Relaxed structures from a DFT study of an adlayer of atomic Cl on N-terminated ε-TaN(10-11)

They can include metastable forms and reference structures, such as a clean host or a free molecule. Learned potentials proposed many of the starting structures, and made any amorphous part.

A slab (ClN48Ta48), relaxed in rev-vdW-DF2 with the first 56 atoms held:
97
Lattice="10.7408 0 0 0 10.4199 0 0 0 25" pbc="T T F"
N 3.712 1.023 6
N 9.083 3.628 6
N 3.712 6.233 6
N 9.083 8.838 6
Ta 5.541 0 6.553
Ta 0.17 2.605 6.553
Ta 5.541 5.21 6.553
Ta 0.17 7.815 6.553
Ta 2.224 0 6.961
N 7.594 0.559 6.961
Ta 7.594 2.605 6.961
N 2.224 3.164 6.961
Ta 2.224 5.21 6.961
N 7.594 5.769 6.961
Ta 7.594 7.815 6.961
N 2.224 8.374 6.961
Ta 9.648 0 7.369
Ta 4.277 2.605 7.369
Ta 9.648 5.21 7.369
Ta 4.277 7.815 7.369
N 0.735 1.023 7.922
N 6.106 3.628 7.922
N 0.735 6.233 7.922
N 6.106 8.838 7.922
N 5.292 1.023 8.447
N 10.662 3.628 8.447
N 5.292 6.233 8.447
N 10.662 8.838 8.447
Ta 7.12 0 9
Ta 1.75 2.605 9
Ta 7.12 5.21 9
Ta 1.75 7.815 9
Ta 3.803 0 9.408
N 9.174 0.559 9.408
Ta 9.174 2.605 9.408
N 3.803 3.164 9.408
Ta 3.803 5.21 9.408
N 9.174 5.769 9.408
Ta 9.174 7.815 9.408
N 3.803 8.374 9.408
Ta 0.486 0 9.816
Ta 5.857 2.605 9.816
Ta 0.486 5.21 9.816
Ta 5.857 7.815 9.816
N 2.315 1.023 10.369
N 7.685 3.628 10.369
N 2.315 6.233 10.369
N 7.685 8.838 10.369
N 6.872 1.023 10.894
N 1.501 3.628 10.894
N 6.872 6.233 10.894
N 1.501 8.838 10.894
Ta 8.7 0 11.447
Ta 3.33 2.605 11.447
Ta 8.7 5.21 11.447
Ta 3.33 7.815 11.447
Ta 0.015 2.597 11.844
Ta 5.392 5.191 11.848
N 5.379 8.37 11.84
N 0.018 0.556 11.861
N 5.381 3.152 11.857
N 0.009 5.766 11.857
Ta 0.024 7.806 11.859
Ta 5.382 10.415 11.854
Ta 7.436 2.599 12.264
Ta 2.064 5.21 12.271
Ta 7.436 7.813 12.266
Ta 2.073 10.418 12.273
N 3.893 1.035 12.798
N 9.272 3.629 12.793
N 3.905 6.224 12.787
N 9.271 8.837 12.795
N 8.414 1 13.331
N 3.038 3.606 13.329
N 8.412 6.206 13.341
N 3.068 8.791 13.372
Ta 10.35 0.032 13.939
Ta 4.971 2.612 13.933
Ta 10.353 5.237 13.938
Ta 5.007 7.81 13.893
Ta 6.857 -0.001 14.255
N 1.606 0.625 14.275
Ta 1.484 2.618 14.261
N 6.999 3.185 14.319
Ta 6.864 5.194 14.265
N 1.645 5.811 14.334
Ta 1.478 7.817 14.328
N 7.01 8.409 14.321
Ta 9.095 2.641 14.594
Ta 3.743 5.22 14.586
Ta 9.098 7.849 14.594
Ta 3.716 10.416 14.656
N 5.372 6.197 15.149
N 5.369 0.96 15.157
N 10.733 3.595 15.158
N 10.691 8.829 15.17
Cl 2.834 9.006 16.464

A slab (ClN48Ta48), relaxed in rev-vdW-DF2 with the first 56 atoms held:
97
Lattice="10.7408 0 0 0 10.4199 0 0 0 25" pbc="T T F"
N 3.712 1.023 6
N 9.083 3.628 6
N 3.712 6.233 6
N 9.083 8.838 6
Ta 5.541 0 6.553
Ta 0.17 2.605 6.553
Ta 5.541 5.21 6.553
Ta 0.17 7.815 6.553
Ta 2.224 0 6.961
N 7.594 0.559 6.961
Ta 7.594 2.605 6.961
N 2.224 3.164 6.961
Ta 2.224 5.21 6.961
N 7.594 5.769 6.961
Ta 7.594 7.815 6.961
N 2.224 8.374 6.961
Ta 9.648 0 7.369
Ta 4.277 2.605 7.369
Ta 9.648 5.21 7.369
Ta 4.277 7.815 7.369
N 0.735 1.023 7.922
N 6.106 3.628 7.922
N 0.735 6.233 7.922
N 6.106 8.838 7.922
N 5.292 1.023 8.447
N 10.662 3.628 8.447
N 5.292 6.233 8.447
N 10.662 8.838 8.447
Ta 7.12 0 9
Ta 1.75 2.605 9
Ta 7.12 5.21 9
Ta 1.75 7.815 9
Ta 3.803 0 9.408
N 9.174 0.559 9.408
Ta 9.174 2.605 9.408
N 3.803 3.164 9.408
Ta 3.803 5.21 9.408
N 9.174 5.769 9.408
Ta 9.174 7.815 9.408
N 3.803 8.374 9.408
Ta 0.486 0 9.816
Ta 5.857 2.605 9.816
Ta 0.486 5.21 9.816
Ta 5.857 7.815 9.816
N 2.315 1.023 10.369
N 7.685 3.628 10.369
N 2.315 6.233 10.369
N 7.685 8.838 10.369
N 6.872 1.023 10.894
N 1.501 3.628 10.894
N 6.872 6.233 10.894
N 1.501 8.838 10.894
Ta 8.7 0 11.447
Ta 3.33 2.605 11.447
Ta 8.7 5.21 11.447
Ta 3.33 7.815 11.447
N 5.379 3.16 11.84
Ta 0.015 7.807 11.844
Ta 5.392 10.401 11.849
N 0.009 0.556 11.857
Ta 0.024 2.596 11.859
Ta 5.382 5.205 11.854
N 0.018 5.766 11.861
N 5.381 8.362 11.857
Ta 2.064 0 12.27
Ta 7.436 2.604 12.265
Ta 2.073 5.208 12.273
Ta 7.436 7.809 12.264
N 3.905 1.014 12.787
N 9.271 3.627 12.795
N 3.893 6.244 12.798
N 9.272 8.839 12.793
N 8.412 0.996 13.341
N 8.414 6.211 13.331
N 3.038 8.816 13.329
N 3.068 3.582 13.372
Ta 10.352 0.027 13.938
Ta 5.007 2.599 13.893
Ta 10.35 5.242 13.939
Ta 4.97 7.822 13.933
N 1.644 0.601 14.334
Ta 1.478 2.607 14.329
N 7.009 3.199 14.321
Ta 6.857 5.209 14.256
N 1.605 5.835 14.275
Ta 1.484 7.828 14.261
N 6.999 8.394 14.319
Ta 6.865 10.403 14.265
Ta 3.743 0.011 14.586
Ta 9.098 2.64 14.594
Ta 9.095 7.851 14.594
Ta 3.715 5.206 14.656
N 5.373 0.987 15.149
N 10.691 3.618 15.17
N 5.368 6.17 15.157
N 10.733 8.804 15.158
Cl 2.825 3.793 16.462

A slab (ClN48Ta48), relaxed in rev-vdW-DF2 with the first 56 atoms held:
97
Lattice="10.7408 0 0 0 10.4199 0 0 0 25" pbc="T T F"
N 3.712 1.023 6
N 9.083 3.628 6
N 3.712 6.233 6
N 9.083 8.838 6
Ta 5.541 0 6.553
Ta 0.17 2.605 6.553
Ta 5.541 5.21 6.553
Ta 0.17 7.815 6.553
Ta 2.224 0 6.961
N 7.594 0.559 6.961
Ta 7.594 2.605 6.961
N 2.224 3.164 6.961
Ta 2.224 5.21 6.961
N 7.594 5.769 6.961
Ta 7.594 7.815 6.961
N 2.224 8.374 6.961
Ta 9.648 0 7.369
Ta 4.277 2.605 7.369
Ta 9.648 5.21 7.369
Ta 4.277 7.815 7.369
N 0.735 1.023 7.922
N 6.106 3.628 7.922
N 0.735 6.233 7.922
N 6.106 8.838 7.922
N 5.292 1.023 8.447
N 10.662 3.628 8.447
N 5.292 6.233 8.447
N 10.662 8.838 8.447
Ta 7.12 0 9
Ta 1.75 2.605 9
Ta 7.12 5.21 9
Ta 1.75 7.815 9
Ta 3.803 0 9.408
N 9.174 0.559 9.408
Ta 9.174 2.605 9.408
N 3.803 3.164 9.408
Ta 3.803 5.21 9.408
N 9.174 5.769 9.408
Ta 9.174 7.815 9.408
N 3.803 8.374 9.408
Ta 0.486 0 9.816
Ta 5.857 2.605 9.816
Ta 0.486 5.21 9.816
Ta 5.857 7.815 9.816
N 2.315 1.023 10.369
N 7.685 3.628 10.369
N 2.315 6.233 10.369
N 7.685 8.838 10.369
N 6.872 1.023 10.894
N 1.501 3.628 10.894
N 6.872 6.233 10.894
N 1.501 8.838 10.894
Ta 8.7 0 11.447
Ta 3.33 2.605 11.447
Ta 8.7 5.21 11.447
Ta 3.33 7.815 11.447
N 0.009 0.555 11.84
Ta 5.385 5.202 11.844
Ta 0.022 7.795 11.848
Ta 0.012 2.6 11.854
N 5.389 3.161 11.861
N 0.011 5.757 11.857
N 5.38 8.371 11.857
Ta 5.394 10.411 11.859
Ta 7.444 2.603 12.273
Ta 2.065 5.204 12.264
Ta 7.435 7.815 12.27
Ta 2.066 10.418 12.265
N 3.901 1.022 12.795
N 9.264 3.639 12.798
N 3.901 6.234 12.793
N 9.276 8.829 12.787
N 3.043 3.606 13.331
N 8.408 6.21 13.329
N 3.042 8.811 13.341
N 8.438 0.977 13.371
Ta 4.98 2.636 13.939
Ta 10.341 5.216 13.933
Ta 4.982 7.842 13.938
Ta 10.377 10.414 13.893
Ta 6.849 0.001 14.328
N 1.639 0.593 14.322
Ta 1.488 2.604 14.256
N 6.976 3.229 14.276
Ta 6.855 5.222 14.262
N 1.628 5.788 14.319
Ta 1.494 7.798 14.266
N 7.015 8.415 14.334
Ta 3.728 0.034 14.594
Ta 3.725 5.246 14.594
Ta 9.114 7.824 14.586
Ta 9.086 2.6 14.655
N 0.003 8.801 15.149
N 5.321 1.013 15.171
N 10.739 3.564 15.157
N 5.363 6.199 15.158
Cl 8.21 1.175 16.459

A slab (Cl4N48Ta48), relaxed in rev-vdW-DF2 with the first 56 atoms held:
100
Lattice="10.7408 0 0 0 10.4199 0 0 0 25" pbc="T T F"
N 3.712 1.023 6
N 9.083 3.628 6
N 3.712 6.233 6
N 9.083 8.838 6
Ta 5.541 0 6.553
Ta 0.17 2.605 6.553
Ta 5.541 5.21 6.553
Ta 0.17 7.815 6.553
Ta 2.224 0 6.961
N 7.594 0.559 6.961
Ta 7.594 2.605 6.961
N 2.224 3.164 6.961
Ta 2.224 5.21 6.961
N 7.594 5.769 6.961
Ta 7.594 7.815 6.961
N 2.224 8.374 6.961
Ta 9.648 0 7.369
Ta 4.277 2.605 7.369
Ta 9.648 5.21 7.369
Ta 4.277 7.815 7.369
N 0.735 1.023 7.922
N 6.106 3.628 7.922
N 0.735 6.233 7.922
N 6.106 8.838 7.922
N 5.292 1.023 8.447
N 10.662 3.628 8.447
N 5.292 6.233 8.447
N 10.662 8.838 8.447
Ta 7.12 0 9
Ta 1.75 2.605 9
Ta 7.12 5.21 9
Ta 1.75 7.815 9
Ta 3.803 0 9.408
N 9.174 0.559 9.408
Ta 9.174 2.605 9.408
N 3.803 3.164 9.408
Ta 3.803 5.21 9.408
N 9.174 5.769 9.408
Ta 9.174 7.815 9.408
N 3.803 8.374 9.408
Ta 0.486 0 9.816
Ta 5.857 2.605 9.816
Ta 0.486 5.21 9.816
Ta 5.857 7.815 9.816
N 2.315 1.023 10.369
N 7.685 3.628 10.369
N 2.315 6.233 10.369
N 7.685 8.838 10.369
N 6.872 1.023 10.894
N 1.501 3.628 10.894
N 6.872 6.233 10.894
N 1.501 8.838 10.894
Ta 8.7 0 11.447
Ta 3.33 2.605 11.447
Ta 8.7 5.21 11.447
Ta 3.33 7.815 11.447
N 0.019 0.556 11.848
Ta 0.015 2.603 11.85
N 5.389 3.161 11.848
Ta 5.385 5.208 11.85
N 0.019 5.766 11.848
Ta 0.015 7.813 11.85
N 5.389 8.371 11.848
Ta 5.385 10.418 11.85
Ta 7.439 2.603 12.272
Ta 2.069 5.208 12.272
Ta 7.439 7.813 12.272
Ta 2.069 10.418 12.272
N 3.892 1.026 12.786
N 9.262 3.631 12.786
N 3.892 6.236 12.786
N 9.262 8.841 12.786
N 8.434 0.976 13.356
N 3.064 3.582 13.356
N 8.434 6.187 13.356
N 3.064 8.791 13.356
Ta 4.991 2.577 13.9
Ta 10.362 5.182 13.9
Ta 4.991 7.787 13.9
Ta 10.362 10.392 13.9
N 1.606 0.615 14.284
Ta 1.487 2.601 14.305
N 6.976 3.22 14.284
Ta 6.858 5.206 14.305
N 1.606 5.825 14.284
Ta 1.487 7.811 14.305
N 6.976 8.43 14.284
Ta 6.857 10.416 14.305
Ta 9.081 2.597 14.644
Ta 3.71 5.202 14.644
Ta 9.081 7.807 14.644
Ta 3.711 10.412 14.644
N 5.315 0.983 15.17
N 10.685 3.587 15.17
N 5.315 6.193 15.17
N 10.685 8.797 15.17
Cl 8.198 1.153 16.437
Cl 2.829 3.759 16.437
Cl 8.2 6.364 16.437
Cl 2.827 8.967 16.436

A slab (Cl4N48Ta48), relaxed in rev-vdW-DF2 with the first 56 atoms held:
100
Lattice="10.7408 0 0 0 10.4199 0 0 0 25" pbc="T T F"
N 3.712 1.023 6
N 9.083 3.628 6
N 3.712 6.233 6
N 9.083 8.838 6
Ta 5.541 0 6.553
Ta 0.17 2.605 6.553
Ta 5.541 5.21 6.553
Ta 0.17 7.815 6.553
Ta 2.224 0 6.961
N 7.594 0.559 6.961
Ta 7.594 2.605 6.961
N 2.224 3.164 6.961
Ta 2.224 5.21 6.961
N 7.594 5.769 6.961
Ta 7.594 7.815 6.961
N 2.224 8.374 6.961
Ta 9.648 0 7.369
Ta 4.277 2.605 7.369
Ta 9.648 5.21 7.369
Ta 4.277 7.815 7.369
N 0.735 1.023 7.922
N 6.106 3.628 7.922
N 0.735 6.233 7.922
N 6.106 8.838 7.922
N 5.292 1.023 8.447
N 10.662 3.628 8.447
N 5.292 6.233 8.447
N 10.662 8.838 8.447
Ta 7.12 0 9
Ta 1.75 2.605 9
Ta 7.12 5.21 9
Ta 1.75 7.815 9
Ta 3.803 0 9.408
N 9.174 0.559 9.408
Ta 9.174 2.605 9.408
N 3.803 3.164 9.408
Ta 3.803 5.21 9.408
N 9.174 5.769 9.408
Ta 9.174 7.815 9.408
N 3.803 8.374 9.408
Ta 0.486 0 9.816
Ta 5.857 2.605 9.816
Ta 0.486 5.21 9.816
Ta 5.857 7.815 9.816
N 2.315 1.023 10.369
N 7.685 3.628 10.369
N 2.315 6.233 10.369
N 7.685 8.838 10.369
N 6.872 1.023 10.894
N 1.501 3.628 10.894
N 6.872 6.233 10.894
N 1.501 8.838 10.894
Ta 8.7 0 11.447
Ta 3.33 2.605 11.447
Ta 8.7 5.21 11.447
Ta 3.33 7.815 11.447
N 0.018 0.556 11.848
Ta 0.015 2.603 11.85
N 5.389 3.161 11.848
Ta 5.385 5.208 11.85
N 0.018 5.766 11.848
Ta 0.015 7.813 11.849
N 5.389 8.371 11.847
Ta 5.385 10.418 11.85
Ta 7.439 2.603 12.271
Ta 2.069 5.208 12.272
Ta 7.439 7.813 12.272
Ta 2.068 10.418 12.272
N 3.891 1.026 12.787
N 9.262 3.631 12.786
N 3.891 6.236 12.786
N 9.262 8.841 12.787
N 8.434 0.975 13.356
N 3.064 3.58 13.356
N 8.435 6.185 13.356
N 3.064 8.79 13.355
Ta 4.992 2.576 13.9
Ta 10.361 5.181 13.899
Ta 4.991 7.786 13.899
Ta 10.362 10.391 13.9
N 1.606 0.615 14.284
Ta 1.486 2.601 14.305
N 6.976 3.22 14.284
Ta 6.857 5.206 14.305
N 1.605 5.825 14.283
Ta 1.487 7.811 14.305
N 6.976 8.43 14.284
Ta 6.857 10.416 14.306
Ta 9.08 2.597 14.644
Ta 3.71 5.201 14.645
Ta 9.08 7.807 14.644
Ta 3.71 10.411 14.644
N 5.314 0.982 15.17
N 10.684 3.587 15.17
N 5.314 6.192 15.17
N 10.684 8.797 15.17
Cl 8.198 1.148 16.435
Cl 2.827 3.758 16.437
Cl 8.197 6.358 16.435
Cl 2.827 8.959 16.433

A slab (Cl4N48Ta48), relaxed in rev-vdW-DF2 with the first 56 atoms held:
100
Lattice="10.7408 0 0 0 10.4199 0 0 0 25" pbc="T T F"
N 3.712 1.023 6
N 9.083 3.628 6
N 3.712 6.233 6
N 9.083 8.838 6
Ta 5.541 0 6.553
Ta 0.17 2.605 6.553
Ta 5.541 5.21 6.553
Ta 0.17 7.815 6.553
Ta 2.224 0 6.961
N 7.594 0.559 6.961
Ta 7.594 2.605 6.961
N 2.224 3.164 6.961
Ta 2.224 5.21 6.961
N 7.594 5.769 6.961
Ta 7.594 7.815 6.961
N 2.224 8.374 6.961
Ta 9.648 0 7.369
Ta 4.277 2.605 7.369
Ta 9.648 5.21 7.369
Ta 4.277 7.815 7.369
N 0.735 1.023 7.922
N 6.106 3.628 7.922
N 0.735 6.233 7.922
N 6.106 8.838 7.922
N 5.292 1.023 8.447
N 10.662 3.628 8.447
N 5.292 6.233 8.447
N 10.662 8.838 8.447
Ta 7.12 0 9
Ta 1.75 2.605 9
Ta 7.12 5.21 9
Ta 1.75 7.815 9
Ta 3.803 0 9.408
N 9.174 0.559 9.408
Ta 9.174 2.605 9.408
N 3.803 3.164 9.408
Ta 3.803 5.21 9.408
N 9.174 5.769 9.408
Ta 9.174 7.815 9.408
N 3.803 8.374 9.408
Ta 0.486 0 9.816
Ta 5.857 2.605 9.816
Ta 0.486 5.21 9.816
Ta 5.857 7.815 9.816
N 2.315 1.023 10.369
N 7.685 3.628 10.369
N 2.315 6.233 10.369
N 7.685 8.838 10.369
N 6.872 1.023 10.894
N 1.501 3.628 10.894
N 6.872 6.233 10.894
N 1.501 8.838 10.894
Ta 8.7 0 11.447
Ta 3.33 2.605 11.447
Ta 8.7 5.21 11.447
Ta 3.33 7.815 11.447
N 0.018 0.556 11.848
Ta 0.014 2.603 11.85
N 5.389 3.161 11.848
Ta 5.385 5.208 11.85
N 0.018 5.766 11.848
Ta 0.014 7.813 11.85
N 5.389 8.371 11.848
Ta 5.385 10.418 11.85
Ta 7.439 2.603 12.272
Ta 2.068 5.208 12.271
Ta 7.439 7.813 12.271
Ta 2.068 10.418 12.272
N 3.891 1.026 12.787
N 9.261 3.631 12.787
N 3.891 6.236 12.787
N 9.261 8.841 12.786
N 8.434 0.975 13.356
N 3.064 3.58 13.355
N 8.434 6.185 13.355
N 3.064 8.79 13.356
Ta 4.991 2.576 13.9
Ta 10.362 5.181 13.9
Ta 4.991 7.787 13.899
Ta 10.362 10.391 13.9
N 1.605 0.615 14.284
Ta 1.486 2.601 14.305
N 6.976 3.22 14.284
Ta 6.856 5.206 14.305
N 1.605 5.825 14.284
Ta 1.486 7.811 14.305
N 6.976 8.43 14.283
Ta 6.856 10.416 14.305
Ta 9.079 2.596 14.644
Ta 3.709 5.201 14.645
Ta 9.08 7.806 14.645
Ta 3.709 10.411 14.644
N 5.314 0.982 15.17
N 10.684 3.587 15.17
N 5.314 6.192 15.17
N 10.684 8.797 15.17
Cl 8.196 1.149 16.435
Cl 2.825 3.759 16.437
Cl 8.194 6.365 16.438
Cl 2.824 8.967 16.436

A slab (Cl4N48Ta48), relaxed in rev-vdW-DF2 with the first 56 atoms held:
100
Lattice="10.7408 0 0 0 10.4199 0 0 0 25" pbc="T T F"
N 3.712 1.023 6
N 9.083 3.628 6
N 3.712 6.233 6
N 9.083 8.838 6
Ta 5.541 0 6.553
Ta 0.17 2.605 6.553
Ta 5.541 5.21 6.553
Ta 0.17 7.815 6.553
Ta 2.224 0 6.961
N 7.594 0.559 6.961
Ta 7.594 2.605 6.961
N 2.224 3.164 6.961
Ta 2.224 5.21 6.961
N 7.594 5.769 6.961
Ta 7.594 7.815 6.961
N 2.224 8.374 6.961
Ta 9.648 0 7.369
Ta 4.277 2.605 7.369
Ta 9.648 5.21 7.369
Ta 4.277 7.815 7.369
N 0.735 1.023 7.922
N 6.106 3.628 7.922
N 0.735 6.233 7.922
N 6.106 8.838 7.922
N 5.292 1.023 8.447
N 10.662 3.628 8.447
N 5.292 6.233 8.447
N 10.662 8.838 8.447
Ta 7.12 0 9
Ta 1.75 2.605 9
Ta 7.12 5.21 9
Ta 1.75 7.815 9
Ta 3.803 0 9.408
N 9.174 0.559 9.408
Ta 9.174 2.605 9.408
N 3.803 3.164 9.408
Ta 3.803 5.21 9.408
N 9.174 5.769 9.408
Ta 9.174 7.815 9.408
N 3.803 8.374 9.408
Ta 0.486 0 9.816
Ta 5.857 2.605 9.816
Ta 0.486 5.21 9.816
Ta 5.857 7.815 9.816
N 2.315 1.023 10.369
N 7.685 3.628 10.369
N 2.315 6.233 10.369
N 7.685 8.838 10.369
N 6.872 1.023 10.894
N 1.501 3.628 10.894
N 6.872 6.233 10.894
N 1.501 8.838 10.894
Ta 8.7 0 11.447
Ta 3.33 2.605 11.447
Ta 8.7 5.21 11.447
Ta 3.33 7.815 11.447
N 0.018 0.556 11.847
Ta 0.015 2.603 11.85
N 5.389 3.162 11.847
Ta 5.385 5.208 11.849
N 0.018 5.766 11.847
Ta 0.014 7.813 11.849
N 5.389 8.371 11.847
Ta 5.385 10.418 11.85
Ta 7.439 2.603 12.271
Ta 2.068 5.208 12.272
Ta 7.439 7.813 12.272
Ta 2.068 10.418 12.272
N 3.891 1.026 12.787
N 9.262 3.631 12.786
N 3.891 6.236 12.786
N 9.261 8.841 12.787
N 8.434 0.975 13.355
N 3.064 3.58 13.355
N 8.434 6.185 13.355
N 3.063 8.79 13.355
Ta 4.991 2.576 13.9
Ta 10.361 5.181 13.899
Ta 4.991 7.786 13.9
Ta 10.361 10.391 13.9
N 1.606 0.614 14.284
Ta 1.487 2.601 14.305
N 6.976 3.22 14.283
Ta 6.857 5.205 14.305
N 1.605 5.825 14.283
Ta 1.486 7.81 14.305
N 6.976 8.429 14.284
Ta 6.857 10.415 14.306
Ta 9.08 2.596 14.644
Ta 3.71 5.201 14.645
Ta 9.08 7.806 14.644
Ta 3.709 10.411 14.644
N 5.314 0.981 15.17
N 10.685 3.586 15.17
N 5.315 6.191 15.17
N 10.684 8.796 15.17
Cl 8.194 1.156 16.437
Cl 2.82 3.764 16.437
Cl 8.197 6.353 16.432
Cl 2.827 8.957 16.432

A slab (Cl6N48Ta48), relaxed in rev-vdW-DF2 with the first 56 atoms held:
102
Lattice="10.7408 0 0 0 10.4199 0 0 0 25" pbc="T T F"
N 3.712 1.023 6
N 9.083 3.628 6
N 3.712 6.233 6
N 9.083 8.838 6
Ta 5.541 0 6.553
Ta 0.17 2.605 6.553
Ta 5.541 5.21 6.553
Ta 0.17 7.815 6.553
Ta 2.224 0 6.961
N 7.594 0.559 6.961
Ta 7.594 2.605 6.961
N 2.224 3.164 6.961
Ta 2.224 5.21 6.961
N 7.594 5.769 6.961
Ta 7.594 7.815 6.961
N 2.224 8.374 6.961
Ta 9.648 0 7.369
Ta 4.277 2.605 7.369
Ta 9.648 5.21 7.369
Ta 4.277 7.815 7.369
N 0.735 1.023 7.922
N 6.106 3.628 7.922
N 0.735 6.233 7.922
N 6.106 8.838 7.922
N 5.292 1.023 8.447
N 10.662 3.628 8.447
N 5.292 6.233 8.447
N 10.662 8.838 8.447
Ta 7.12 0 9
Ta 1.75 2.605 9
Ta 7.12 5.21 9
Ta 1.75 7.815 9
Ta 3.803 0 9.408
N 9.174 0.559 9.408
Ta 9.174 2.605 9.408
N 3.803 3.164 9.408
Ta 3.803 5.21 9.408
N 9.174 5.769 9.408
Ta 9.174 7.815 9.408
N 3.803 8.374 9.408
Ta 0.486 0 9.816
Ta 5.857 2.605 9.816
Ta 0.486 5.21 9.816
Ta 5.857 7.815 9.816
N 2.315 1.023 10.369
N 7.685 3.628 10.369
N 2.315 6.233 10.369
N 7.685 8.838 10.369
N 6.872 1.023 10.894
N 1.501 3.628 10.894
N 6.872 6.233 10.894
N 1.501 8.838 10.894
Ta 8.7 0 11.447
Ta 3.33 2.605 11.447
Ta 8.7 5.21 11.447
Ta 3.33 7.815 11.447
N 0.015 0.549 11.835
Ta 0.011 2.599 11.836
N 5.388 8.369 11.836
Ta 5.387 10.417 11.844
N 5.381 3.157 11.863
Ta 5.38 5.2 11.851
N 0.012 5.769 11.862
Ta 0.016 7.81 11.858
Ta 7.436 2.599 12.272
Ta 2.072 5.206 12.267
Ta 7.46 7.812 12.252
Ta 2.079 10.417 12.259
N 3.903 1.027 12.8
N 9.267 3.635 12.796
N 3.881 6.225 12.8
N 9.259 8.827 12.802
N 8.432 0.988 13.362
N 3.065 3.607 13.442
N 8.421 6.204 13.434
N 3.043 8.796 13.35
Ta 4.979 2.533 13.94
Ta 10.337 5.148 13.925
Ta 4.978 7.781 13.874
Ta 10.36 10.375 13.887
N 1.603 0.583 14.242
Ta 1.466 2.554 14.204
Ta 6.824 5.191 14.223
N 1.563 5.821 14.201
N 6.952 8.407 14.181
N 6.956 3.197 14.257
Ta 1.488 7.816 14.304
Ta 6.865 10.384 14.273
Ta 9.066 2.553 14.709
Ta 3.708 10.361 14.699
Ta 3.578 5.33 14.775
Ta 8.956 7.926 14.775
N 0.01 3.467 15.134
N 5.374 6.192 15.098
N 10.719 8.822 15.129
N 5.358 0.875 15.162
Cl 4.319 3.442 16.218
Cl 9.688 6.031 16.213
Cl 8.279 1.693 16.718
Cl 2.844 9.454 16.668
Cl 2.656 6.094 16.863
Cl 7.995 8.68 16.855

A slab (Cl6N48Ta48), relaxed in rev-vdW-DF2 with the first 56 atoms held:
102
Lattice="10.7408 0 0 0 10.4199 0 0 0 25" pbc="T T F"
N 3.712 1.023 6
N 9.083 3.628 6
N 3.712 6.233 6
N 9.083 8.838 6
Ta 5.541 0 6.553
Ta 0.17 2.605 6.553
Ta 5.541 5.21 6.553
Ta 0.17 7.815 6.553
Ta 2.224 0 6.961
N 7.594 0.559 6.961
Ta 7.594 2.605 6.961
N 2.224 3.164 6.961
Ta 2.224 5.21 6.961
N 7.594 5.769 6.961
Ta 7.594 7.815 6.961
N 2.224 8.374 6.961
Ta 9.648 0 7.369
Ta 4.277 2.605 7.369
Ta 9.648 5.21 7.369
Ta 4.277 7.815 7.369
N 0.735 1.023 7.922
N 6.106 3.628 7.922
N 0.735 6.233 7.922
N 6.106 8.838 7.922
N 5.292 1.023 8.447
N 10.662 3.628 8.447
N 5.292 6.233 8.447
N 10.662 8.838 8.447
Ta 7.12 0 9
Ta 1.75 2.605 9
Ta 7.12 5.21 9
Ta 1.75 7.815 9
Ta 3.803 0 9.408
N 9.174 0.559 9.408
Ta 9.174 2.605 9.408
N 3.803 3.164 9.408
Ta 3.803 5.21 9.408
N 9.174 5.769 9.408
Ta 9.174 7.815 9.408
N 3.803 8.374 9.408
Ta 0.486 0 9.816
Ta 5.857 2.605 9.816
Ta 0.486 5.21 9.816
Ta 5.857 7.815 9.816
N 2.315 1.023 10.369
N 7.685 3.628 10.369
N 2.315 6.233 10.369
N 7.685 8.838 10.369
N 6.872 1.023 10.894
N 1.501 3.628 10.894
N 6.872 6.233 10.894
N 1.501 8.838 10.894
Ta 8.7 0 11.447
Ta 3.33 2.605 11.447
Ta 8.7 5.21 11.447
Ta 3.33 7.815 11.447
N 5.388 3.159 11.837
Ta 5.387 5.207 11.844
N 0.015 5.759 11.835
Ta 0.01 7.809 11.836
N 0.012 0.559 11.861
Ta 0.016 2.6 11.858
N 5.381 8.367 11.863
Ta 5.38 10.41 11.851
Ta 7.46 2.602 12.253
Ta 2.079 5.207 12.259
Ta 7.436 7.809 12.272
Ta 2.072 10.416 12.267
N 3.882 1.015 12.799
N 9.259 3.617 12.802
N 3.903 6.237 12.8
N 9.267 8.845 12.797
N 8.421 0.994 13.434
N 3.043 3.586 13.351
N 8.432 6.199 13.361
N 3.065 8.817 13.441
Ta 4.978 2.572 13.875
Ta 10.359 5.165 13.887
Ta 4.979 7.743 13.94
Ta 10.337 10.358 13.925
N 1.563 0.611 14.2
N 6.952 3.198 14.182
N 1.603 5.792 14.242
Ta 1.466 7.764 14.204
Ta 6.824 10.4 14.223
Ta 1.488 2.606 14.303
Ta 6.865 5.175 14.271
N 6.956 8.407 14.257
Ta 3.708 5.152 14.7
Ta 9.066 7.763 14.709
Ta 3.578 0.121 14.774
Ta 8.957 2.716 14.777
N 5.374 0.982 15.098
N 10.719 3.612 15.129
N 0.01 8.676 15.134
N 5.358 6.086 15.162
Cl 9.694 0.821 16.212
Cl 4.314 8.653 16.219
Cl 2.847 4.255 16.674
Cl 8.279 6.904 16.719
Cl 2.655 0.891 16.86
Cl 7.997 3.46 16.86
